Relaxed crystal structures

In2Ga4O9 (C2/c), relaxed in r2SCAN:
{"group": "C2/c", "cell": {"a": 9.698, "b": 5.138, "c": 12.833, "beta": 93.52}, "sites": [["In", "8f", 0.3166, 0.0012, 0.0479], ["Ga", "8f", 0.6398, 0.0085, 0.2177], ["Ga", "8f", 0.9687, -0.009, 0.8778], ["O", "4e", 0, 0.2049, 0.25], ["O", "8f", 0.0391, 0.6675, 0.3455], ["O", "8f", 0.1618, 0.3038, 0.0943], ["O", "8f", 0.2186, 0.8476, 0.1889], ["O", "8f", 0.1092, 0.8708, 0.9819]]}

Lu2In4O9 (P-3c1), relaxed in r2SCAN:
{"group": "P-3c1", "cell": {"a": 5.555, "c": 14.638}, "sites": [["In", "4c", 0, 0, 0.3555], ["Lu", "4d", "1/3", "2/3", 0.0266], ["In", "4d", "1/3", "2/3", 0.3104], ["O", "6f", 0.2987, 0, 0.25], ["O", "12g", 0.3681, 0.3262, 0.0838]]}

Y2In4O9 (P-3), relaxed in r2SCAN:
{"group": "P-3", "cell": {"a": 5.603, "c": 14.718}, "sites": [["In", "2d", "1/3", "2/3", 0.0202], ["Y", "2c", 0, 0, 0.1405], ["Y", "2d", "1/3", "2/3", 0.802], ["In", "2d", "1/3", "2/3", 0.314], ["In", "2c", 0, 0, 0.3593], ["In", "2d", "1/3", "2/3", 0.5229], ["O", "6g", 0.3785, 0.3469, 0.0834], ["O", "6g", 0.2863, -0.0134, 0.2542], ["O", "6g", 0.3347, 0.3687, 0.4182]]}

Ga4Al2O9 (C2/m), relaxed in r2SCAN:
{"group": "C2/m", "cell": {"a": 12.081, "b": 2.982, "c": 17.271, "beta": 104.13}, "sites": [["Ga", "4i", 0.0881, 0, 0.262], ["Ga", "4i", 0.0956, 0, 0.6022], ["Ga", "4i", 0.0905, 0, 0.9322], ["Al", "4i", 0.338, 0, 0.2254], ["Ga", "4i", 0.3426, 0, 0.5623], ["Al", "4i", 0.3406, 0, 0.8953], ["O", "4i", 0.1631, 0, 0.0384], ["O", "4i", 0.1654, 0, 0.3674], ["O", "4i", 0.1661, 0, 0.7088], ["O", "4i", 0.1741, 0, 0.1853], ["O", "4i", 0.1729, 0, 0.5213], ["O", "4i", 0.1766, 0, 0.8556], ["O", "4i", 0.501, 0, 0.0861], ["O", "4i", 0.4943, 0, 0.4166], ["O", "4i", 0.5032, 0, 0.7553]]}
